Relaxed crystal structures

TmPt2Si (Pnma), relaxed in r2SCAN:
{"group": "Pnma", "cell": {"a": 7.211, "b": 6.911, "c": 5.449}, "sites": [["Tm", "4c", 0.0265, 0.25, 0.1373], ["Pt", "8d", 0.1826, 0.05, 0.5908], ["Si", "4c", 0.3805, 0.25, 0.8634]]}

YNi2Si (Pnma), relaxed in PBEsol:
{"group": "Pnma", "cell": {"a": 6.984, "b": 6.302, "c": 5.366}, "sites": [["Y", "4c", 0.0313, 0.25, 0.1498], ["Ni", "8d", 0.17, 0.0575, 0.5893], ["Si", "4c", 0.3759, 0.25, 0.849]]}

PrPt2Si (Pnma), relaxed in r2SCAN:
{"group": "Pnma", "cell": {"a": 7.559, "b": 6.89, "c": 5.752}, "sites": [["Pr", "4c", 0.0269, 0.25, 0.1411], ["Pt", "8d", 0.1752, 0.052, 0.5892], ["Si", "4c", 0.3725, 0.25, 0.8573]]}

NdPd2Si (Pnma), relaxed in r2SCAN:
{"group": "Pnma", "cell": {"a": 7.552, "b": 6.903, "c": 5.679}, "sites": [["Nd", "4c", 0.0313, 0.25, 0.1465], ["Pd", "8d", 0.1737, 0.0524, 0.5926], ["Si", "4c", 0.3744, 0.25, 0.8509]]}

LiAu2Si (Pnma), relaxed in r2SCAN:
{"group": "Pnma", "cell": {"a": 7.072, "b": 7.045, "c": 5.51}, "sites": [["Li", "4c", 0.0184, 0.25, 0.1289], ["Au", "8d", 0.1857, 0.0493, 0.6003], ["Si", "4c", 0.3711, 0.25, 0.8886]]}

NaAu2Si (Pnma), relaxed in r2SCAN:
{"group": "Pnma", "cell": {"a": 7.468, "b": 6.94, "c": 5.772}, "sites": [["Na", "4c", 0.0167, 0.25, 0.1285], ["Au", "8d", 0.1781, 0.0489, 0.5934], ["Si", "4c", 0.3645, 0.25, 0.8727]]}
